Relaxed structures from a DFT study of atomic N adsorbed on Ru(0001) precovered with 1.9 (EtCp) per nm²

They can include metastable forms and reference structures, such as a clean host or a free molecule. Learned potentials proposed many of the starting structures, and made any amorphous part.

A slab (C21H27NRu100), relaxed in rev-vdW-DF2 with the first 50 atoms held:
149
Lattice="13.5531 0 0 -6.7765 11.7373 0 0 0 25" pbc="T T F"
Ru 0 1.565 6
Ru 2.711 1.565 6
Ru 5.421 1.565 6
Ru 8.132 1.565 6
Ru 10.842 1.565 6
Ru -1.355 3.912 6
Ru 1.355 3.912 6
Ru 4.066 3.912 6
Ru 6.777 3.912 6
Ru 9.487 3.912 6
Ru -2.711 6.26 6
Ru 0 6.26 6
Ru 2.711 6.26 6
Ru 5.421 6.26 6
Ru 8.132 6.26 6
Ru -4.066 8.607 6
Ru -1.355 8.607 6
Ru 1.355 8.607 6
Ru 4.066 8.607 6
Ru 6.776 8.607 6
Ru -5.421 10.955 6
Ru -2.711 10.955 6
Ru 0 10.955 6
Ru 2.711 10.955 6
Ru 5.421 10.955 6
Ru 1.355 0.782 8.138
Ru 4.066 0.782 8.138
Ru 6.777 0.782 8.138
Ru 9.487 0.782 8.138
Ru 12.198 0.782 8.138
Ru 0 3.13 8.138
Ru 2.711 3.13 8.138
Ru 5.421 3.13 8.138
Ru 8.132 3.13 8.138
Ru 10.843 3.13 8.138
Ru -1.355 5.477 8.138
Ru 1.355 5.477 8.138
Ru 4.066 5.477 8.138
Ru 6.777 5.477 8.138
Ru 9.487 5.477 8.138
Ru -2.711 7.825 8.138
Ru 0 7.825 8.138
Ru 2.711 7.825 8.138
Ru 5.421 7.825 8.138
Ru 8.132 7.825 8.138
Ru -4.066 10.172 8.138
Ru -1.355 10.172 8.138
Ru 1.355 10.172 8.138
Ru 4.066 10.172 8.138
Ru 6.777 10.172 8.138
Ru 2.709 1.565 10.245
Ru -0.004 10.956 10.25
Ru 0.004 1.561 10.3
Ru 5.419 1.558 10.274
Ru 8.126 1.565 10.251
Ru 10.841 1.571 10.288
Ru -1.36 3.921 10.269
Ru 1.36 3.911 10.276
Ru 4.059 3.912 10.293
Ru 6.788 3.917 10.281
Ru 9.49 3.912 10.28
Ru -2.717 6.264 10.261
Ru 0.007 6.257 10.254
Ru 2.716 6.259 10.257
Ru 5.423 6.262 10.266
Ru 8.129 6.272 10.275
Ru -4.072 8.596 10.267
Ru -1.35 8.607 10.272
Ru 1.351 8.601 10.286
Ru 4.062 8.609 10.27
Ru 6.777 8.601 10.267
Ru -5.419 10.958 10.283
Ru -2.703 10.959 10.295
Ru 2.703 10.957 10.287
Ru 5.418 10.956 10.272
Ru 12.215 0.77 12.326
Ru 10.841 3.137 12.326
Ru 5.475 3.168 12.324
Ru 8.141 3.158 12.33
Ru 6.777 5.443 12.318
Ru 4.07 5.464 12.331
Ru 9.468 5.461 12.317
Ru -2.697 7.834 12.313
Ru -0.009 7.821 12.326
Ru 2.701 7.794 12.315
Ru -4.024 10.116 12.322
Ru -1.367 10.151 12.336
Ru 4.048 10.16 12.315
Ru 1.29 0.745 12.399
Ru 4.14 0.729 12.388
Ru 6.766 0.784 12.378
Ru 9.506 0.783 12.414
Ru -0.063 3.135 12.42
Ru 2.731 3.181 12.387
Ru -1.397 5.5 12.403
Ru 1.37 5.469 12.384
Ru 5.411 7.812 12.421
Ru 8.136 7.817 12.437
Ru 1.365 10.137 12.421
Ru 6.786 10.181 12.354
N 2.732 1.532 13.4
C -0.452 5.878 14.434
C 9.482 0.072 14.508
C 7.134 0.549 14.499
C 8.497 1.124 14.477
C -0.824 3.556 14.52
C 0.593 3.78 14.506
C -1.49 4.877 14.496
C 0.882 5.235 14.499
C 6.024 7.489 14.537
C 5.59 8.859 14.476
C 6.773 9.736 14.467
H -3.838 10.144 14.531
C 1.977 10.518 14.506
C 0.568 10.821 14.457
H 5.371 2.911 14.604
C 7.501 7.495 14.581
C 7.951 8.855 14.58
H 3.75 5.075 14.741
H -3.001 7.716 14.698
H 8.699 2.133 14.845
H -0.594 6.898 14.808
H 4.619 9.197 14.844
H -0.197 10.141 14.844
H 1.311 3.046 14.874
H -2.471 5.045 14.943
H 10.464 0.191 14.973
H -1.287 2.668 14.953
H 5.436 6.683 14.974
H 8.07 6.665 14.999
H 2.37 9.619 14.984
H 6.761 10.686 15.011
H 2.043 6.885 15.232
C -4.326 9.376 15.192
H 5.146 0.537 15.3
C 6.103 1.055 15.497
C 5.865 2.557 15.537
C 1.853 5.831 15.512
C -3.296 8.326 15.579
H 6.795 3.133 15.651
C 3.174 5.097 15.689
H 3.025 4.049 15.988
H -2.385 8.799 15.976
H -4.611 9.967 16.085
H -3.691 7.636 16.341
H 5.19 2.824 16.364
H 6.434 0.725 16.504
H 3.795 5.584 16.457
H 1.333 5.86 16.493

A slab (C21H27NRu100), relaxed in rev-vdW-DF2 with the first 50 atoms held:
149
Lattice="13.5531 0 0 -6.7765 11.7373 0 0 0 25" pbc="T T F"
Ru 0 1.565 6
Ru 2.711 1.565 6
Ru 5.421 1.565 6
Ru 8.132 1.565 6
Ru 10.842 1.565 6
Ru -1.355 3.912 6
Ru 1.355 3.912 6
Ru 4.066 3.912 6
Ru 6.777 3.912 6
Ru 9.487 3.912 6
Ru -2.711 6.26 6
Ru 0 6.26 6
Ru 2.711 6.26 6
Ru 5.421 6.26 6
Ru 8.132 6.26 6
Ru -4.066 8.607 6
Ru -1.355 8.607 6
Ru 1.355 8.607 6
Ru 4.066 8.607 6
Ru 6.776 8.607 6
Ru -5.421 10.955 6
Ru -2.711 10.955 6
Ru 0 10.955 6
Ru 2.711 10.955 6
Ru 5.421 10.955 6
Ru 1.355 0.782 8.138
Ru 4.066 0.782 8.138
Ru 6.777 0.782 8.138
Ru 9.487 0.782 8.138
Ru 12.198 0.782 8.138
Ru 0 3.13 8.138
Ru 2.711 3.13 8.138
Ru 5.421 3.13 8.138
Ru 8.132 3.13 8.138
Ru 10.843 3.13 8.138
Ru -1.355 5.477 8.138
Ru 1.355 5.477 8.138
Ru 4.066 5.477 8.138
Ru 6.777 5.477 8.138
Ru 9.487 5.477 8.138
Ru -2.711 7.825 8.138
Ru 0 7.825 8.138
Ru 2.711 7.825 8.138
Ru 5.421 7.825 8.138
Ru 8.132 7.825 8.138
Ru -4.066 10.172 8.138
Ru -1.355 10.172 8.138
Ru 1.355 10.172 8.138
Ru 4.066 10.172 8.138
Ru 6.777 10.172 8.138
Ru -2.716 6.256 10.238
Ru 0.012 1.57 10.27
Ru 2.705 1.573 10.266
Ru 5.412 1.572 10.256
Ru 8.142 1.565 10.282
Ru 10.841 1.563 10.294
Ru -1.354 3.913 10.268
Ru 1.352 3.918 10.28
Ru 4.068 3.911 10.273
Ru 6.775 3.911 10.281
Ru 9.489 3.912 10.283
Ru 0.001 6.259 10.26
Ru 2.716 6.258 10.272
Ru 5.421 6.266 10.261
Ru 8.126 6.267 10.282
Ru -4.062 8.615 10.277
Ru -1.347 8.606 10.283
Ru 1.356 8.61 10.292
Ru 4.071 8.611 10.275
Ru 6.768 8.607 10.252
Ru 5.421 10.947 10.284
Ru -5.415 10.962 10.263
Ru -2.708 10.962 10.287
Ru 0.002 10.954 10.29
Ru 2.715 10.954 10.251
Ru 1.342 0.81 12.327
Ru 12.256 0.84 12.319
Ru 0.012 3.108 12.329
Ru 2.663 3.148 12.332
Ru 8.187 3.15 12.339
Ru 10.836 3.1 12.338
Ru 1.394 5.471 12.326
Ru 4.048 5.497 12.326
Ru 6.779 5.465 12.318
Ru 9.46 5.455 12.333
Ru 2.723 7.743 12.32
Ru 8.118 7.817 12.348
Ru -4.067 10.211 12.326
Ru -1.351 10.165 12.321
Ru 4.053 0.778 12.418
Ru 6.733 0.815 12.383
Ru 9.507 0.867 12.405
Ru 5.419 3.152 12.356
Ru -1.348 5.464 12.357
Ru -2.704 7.826 12.368
Ru 1.303 10.142 12.388
Ru 4.104 10.143 12.379
Ru 6.783 10.203 12.382
Ru 0.027 7.831 12.452
Ru 5.412 7.825 12.463
N 2.704 10.96 13.408
C -2.448 6.488 14.392
C 7.813 9.369 14.408
C 4.686 0.567 14.532
C 6.167 0.566 14.523
C 4.258 1.944 14.475
C 6.599 1.933 14.47
C 5.432 2.833 14.483
C -1.175 5.766 14.481
C -0.135 6.819 14.518
C 6.244 7.629 14.547
C -2.224 7.922 14.479
C 7.694 7.913 14.464
C -0.757 8.114 14.541
C 5.532 8.876 14.545
C 6.505 9.994 14.518
H -3.385 6.01 14.707
H -4.827 9.901 14.71
H 3.28 2.283 14.827
H 7.587 2.264 14.804
H 0.862 6.625 14.92
H 12.12 0.009 14.988
H 5.849 6.723 15.001
H 8.415 7.31 15.021
H -2.914 8.586 15.005
H -0.296 8.99 14.999
H 4.533 8.994 14.969
H -2.674 11.52 15.016
H -0.006 11.505 14.958
H 0.316 0.236 15.085
H -1.882 3.837 15.099
H -0.124 3.986 15.07
H 6.375 4.638 15.116
H 4.603 4.727 15.067
C 5.452 4.074 15.347
C -1.052 4.525 15.341
C 6.283 11.258 15.316
C 5.397 3.754 16.848
C -1.056 4.848 16.842
C 6.229 10.994 16.828
H 6.244 3.119 17.147
H 4.469 3.22 17.104
H -1.986 5.359 17.133
H -0.213 5.503 17.111
H 5.4 10.317 17.084
H 7.164 10.532 17.18
H 12.859 0.196 17.381
H -0.974 3.927 17.438
H 5.434 4.675 17.448

A slab (C21H27NRu100), relaxed in rev-vdW-DF2 with the first 50 atoms held:
149
Lattice="13.5531 0 0 -6.7765 11.7373 0 0 0 25" pbc="T T F"
Ru 0 1.565 6
Ru 2.711 1.565 6
Ru 5.421 1.565 6
Ru 8.132 1.565 6
Ru 10.842 1.565 6
Ru -1.355 3.912 6
Ru 1.355 3.912 6
Ru 4.066 3.912 6
Ru 6.777 3.912 6
Ru 9.487 3.912 6
Ru -2.711 6.26 6
Ru 0 6.26 6
Ru 2.711 6.26 6
Ru 5.421 6.26 6
Ru 8.132 6.26 6
Ru -4.066 8.607 6
Ru -1.355 8.607 6
Ru 1.355 8.607 6
Ru 4.066 8.607 6
Ru 6.776 8.607 6
Ru -5.421 10.955 6
Ru -2.711 10.955 6
Ru 0 10.955 6
Ru 2.711 10.955 6
Ru 5.421 10.955 6
Ru 1.355 0.782 8.138
Ru 4.066 0.782 8.138
Ru 6.777 0.782 8.138
Ru 9.487 0.782 8.138
Ru 12.198 0.782 8.138
Ru 0 3.13 8.138
Ru 2.711 3.13 8.138
Ru 5.421 3.13 8.138
Ru 8.132 3.13 8.138
Ru 10.843 3.13 8.138
Ru -1.355 5.477 8.138
Ru 1.355 5.477 8.138
Ru 4.066 5.477 8.138
Ru 6.777 5.477 8.138
Ru 9.487 5.477 8.138
Ru -2.711 7.825 8.138
Ru 0 7.825 8.138
Ru 2.711 7.825 8.138
Ru 5.421 7.825 8.138
Ru 8.132 7.825 8.138
Ru -4.066 10.172 8.138
Ru -1.355 10.172 8.138
Ru 1.355 10.172 8.138
Ru 4.066 10.172 8.138
Ru 6.777 10.172 8.138
Ru 2.708 1.565 10.245
Ru 0.002 1.562 10.299
Ru 5.426 1.557 10.287
Ru 8.129 1.564 10.262
Ru 10.837 1.568 10.279
Ru -1.36 3.922 10.279
Ru 1.359 3.915 10.275
Ru 4.057 3.907 10.294
Ru 6.788 3.916 10.274
Ru 9.48 3.912 10.272
Ru -2.719 6.262 10.269
Ru 0.007 6.261 10.251
Ru 2.71 6.261 10.253
Ru 5.426 6.268 10.28
Ru 8.134 6.264 10.266
Ru -4.074 8.6 10.269
Ru -1.355 8.608 10.28
Ru 1.351 8.598 10.292
Ru 4.064 8.611 10.274
Ru 6.778 8.606 10.262
Ru 0 10.947 10.26
Ru 2.705 10.949 10.277
Ru -5.422 10.954 10.287
Ru -2.707 10.957 10.286
Ru 5.412 10.959 10.255
Ru 12.205 0.768 12.323
Ru 10.842 3.141 12.31
Ru 5.451 3.186 12.311
Ru 4.068 5.461 12.326
Ru 6.786 5.461 12.317
Ru 9.467 5.489 12.315
Ru -2.712 7.834 12.32
Ru 2.69 7.828 12.328
Ru -0.004 7.853 12.337
Ru -4.026 10.118 12.318
Ru 1.369 10.114 12.338
Ru -1.368 10.152 12.341
Ru 4.044 10.165 12.334
Ru 1.29 0.746 12.393
Ru 4.143 0.721 12.396
Ru 6.76 0.78 12.362
Ru 9.505 0.778 12.373
Ru -0.063 3.134 12.425
Ru 2.726 3.185 12.388
Ru -1.392 5.498 12.398
Ru 1.369 5.476 12.384
Ru 5.416 7.804 12.373
Ru 6.789 10.188 12.358
Ru 8.13 3.128 12.47
Ru 8.137 7.824 12.479
N 2.734 1.528 13.393
C 8.289 0.321 14.443
C -0.419 5.878 14.427
C 5.647 9.149 14.42
C 7.053 1.091 14.479
C 9.418 1.221 14.505
C -0.812 3.558 14.517
C 0.607 3.77 14.505
C -1.468 4.885 14.488
C 0.908 5.223 14.5
C 5.848 7.717 14.499
C 6.938 9.821 14.471
C 7.432 2.52 14.579
C 8.868 2.593 14.564
H -2.978 7.54 14.645
C 7.308 7.501 14.587
C 7.975 8.77 14.607
H 3.798 5.186 14.699
H 4.711 9.636 14.716
H 1.563 11.004 14.736
H -0.552 6.9 14.797
H 1.317 3.033 14.881
H 5.508 3.435 14.885
H -3.781 9.94 14.859
H 6.167 0.708 14.993
H 10.365 0.948 14.977
H -1.278 2.675 14.958
H 9.421 3.424 15.009
H -2.439 5.071 14.951
H 7.734 6.596 15.023
H 5.133 7.051 14.982
H 7.058 10.781 14.983
H 6.877 4.523 15.126
C 6.534 3.49 15.305
H 2.025 6.878 15.284
C -4.313 9.105 15.364
C 1.876 5.808 15.521
C 3.225 5.116 15.648
C -3.343 7.961 15.607
H 3.126 4.043 15.874
H -3.814 7.135 16.163
H -2.465 8.304 16.173
H -4.634 9.522 16.341
H 3.829 5.577 16.444
H 1.371 5.776 16.509
C 6.479 3.203 16.813
H 6.094 2.192 17.012
H 7.483 3.276 17.26
H 5.822 3.922 17.322

A slab (C21H27NRu100), relaxed in rev-vdW-DF2 with the first 50 atoms held:
149
Lattice="13.5531 0 0 -6.7765 11.7373 0 0 0 25" pbc="T T F"
Ru 0 1.565 6
Ru 2.711 1.565 6
Ru 5.421 1.565 6
Ru 8.132 1.565 6
Ru 10.842 1.565 6
Ru -1.355 3.912 6
Ru 1.355 3.912 6
Ru 4.066 3.912 6
Ru 6.777 3.912 6
Ru 9.487 3.912 6
Ru -2.711 6.26 6
Ru 0 6.26 6
Ru 2.711 6.26 6
Ru 5.421 6.26 6
Ru 8.132 6.26 6
Ru -4.066 8.607 6
Ru -1.355 8.607 6
Ru 1.355 8.607 6
Ru 4.066 8.607 6
Ru 6.776 8.607 6
Ru -5.421 10.955 6
Ru -2.711 10.955 6
Ru 0 10.955 6
Ru 2.711 10.955 6
Ru 5.421 10.955 6
Ru 1.355 0.782 8.138
Ru 4.066 0.782 8.138
Ru 6.777 0.782 8.138
Ru 9.487 0.782 8.138
Ru 12.198 0.782 8.138
Ru 0 3.13 8.138
Ru 2.711 3.13 8.138
Ru 5.421 3.13 8.138
Ru 8.132 3.13 8.138
Ru 10.843 3.13 8.138
Ru -1.355 5.477 8.138
Ru 1.355 5.477 8.138
Ru 4.066 5.477 8.138
Ru 6.777 5.477 8.138
Ru 9.487 5.477 8.138
Ru -2.711 7.825 8.138
Ru 0 7.825 8.138
Ru 2.711 7.825 8.138
Ru 5.421 7.825 8.138
Ru 8.132 7.825 8.138
Ru -4.066 10.172 8.138
Ru -1.355 10.172 8.138
Ru 1.355 10.172 8.138
Ru 4.066 10.172 8.138
Ru 6.777 10.172 8.138
Ru 2.712 1.564 10.246
Ru 0.002 1.557 10.299
Ru 5.428 1.553 10.292
Ru 8.128 1.565 10.262
Ru 10.833 1.56 10.28
Ru -1.358 3.926 10.281
Ru 1.367 3.911 10.277
Ru 4.054 3.91 10.297
Ru 6.782 3.914 10.271
Ru 9.484 3.922 10.253
Ru -2.723 6.262 10.253
Ru 0.002 6.26 10.26
Ru 2.714 6.261 10.255
Ru 5.424 6.265 10.277
Ru 8.136 6.252 10.252
Ru -4.074 8.601 10.277
Ru -1.358 8.606 10.275
Ru 1.348 8.596 10.292
Ru 4.066 8.604 10.29
Ru 6.779 8.612 10.264
Ru -0.001 10.948 10.256
Ru -5.433 10.956 10.291
Ru -2.709 10.961 10.296
Ru 2.702 10.954 10.283
Ru 5.421 10.961 10.258
Ru 12.219 0.818 12.333
Ru -0.053 3.13 12.312
Ru 10.853 3.142 12.309
Ru 5.454 3.194 12.315
Ru 4.079 5.449 12.335
Ru 6.793 5.463 12.316
Ru 9.485 5.474 12.315
Ru -2.728 7.831 12.324
Ru 2.719 7.824 12.324
Ru 5.416 7.811 12.348
Ru -4.026 10.116 12.315
Ru 1.355 10.144 12.328
Ru -1.379 10.176 12.339
Ru 4.043 10.182 12.334
Ru 4.132 0.732 12.398
Ru 1.278 0.75 12.404
Ru 6.764 0.778 12.4
Ru 9.495 0.805 12.368
Ru 2.725 3.214 12.401
Ru 8.133 3.15 12.438
Ru -1.367 5.469 12.384
Ru 1.374 5.47 12.441
Ru 0.004 7.835 12.378
Ru 8.146 7.814 12.422
Ru 6.786 10.182 12.418
N 2.709 1.565 13.383
C 8.146 0.416 14.431
C -1.106 6.734 14.433
H 3.861 10.272 14.362
C 6.936 1.231 14.518
C 9.331 1.261 14.478
C 7.412 2.639 14.523
C 8.848 2.655 14.529
C 0.59 5.106 14.534
C -0.875 5.303 14.494
C 1.213 6.4 14.519
C 7.152 7.394 14.487
C 0.17 7.455 14.503
C 5.774 7.907 14.478
C 8.064 8.506 14.537
C 5.868 9.367 14.55
C 7.254 9.743 14.563
H 7.399 6.394 14.849
H -2.04 7.196 14.77
H 1.382 11.114 14.77
H 6.799 3.439 14.946
H 9.444 3.467 14.95
H 2.206 6.589 14.933
H 10.241 0.96 14.999
H 1.051 4.214 14.96
H -1.564 4.615 14.988
H 4.978 7.363 14.991
H -4.495 8.456 14.984
H -5.944 10.67 15.017
C 4.758 10.239 15.061
H 5.124 11.275 15.13
H 4.923 1.48 15.227
H 1.295 9.12 15.216
H -0.452 9.406 15.151
H -1.317 11.542 15.166
C 5.79 0.825 15.423
C 0.313 8.654 15.414
H 3.703 8.781 16.31
C 4.183 9.767 16.404
H 3.427 10.478 16.77
C 6.177 0.894 16.908
C 0.203 8.289 16.902
H 7.015 0.214 17.13
H -0.782 7.854 17.13
H 6.487 1.911 17.193
H 0.969 7.552 17.188
H 4.981 9.688 17.157
H 5.329 0.606 17.546
H 0.334 9.18 17.535
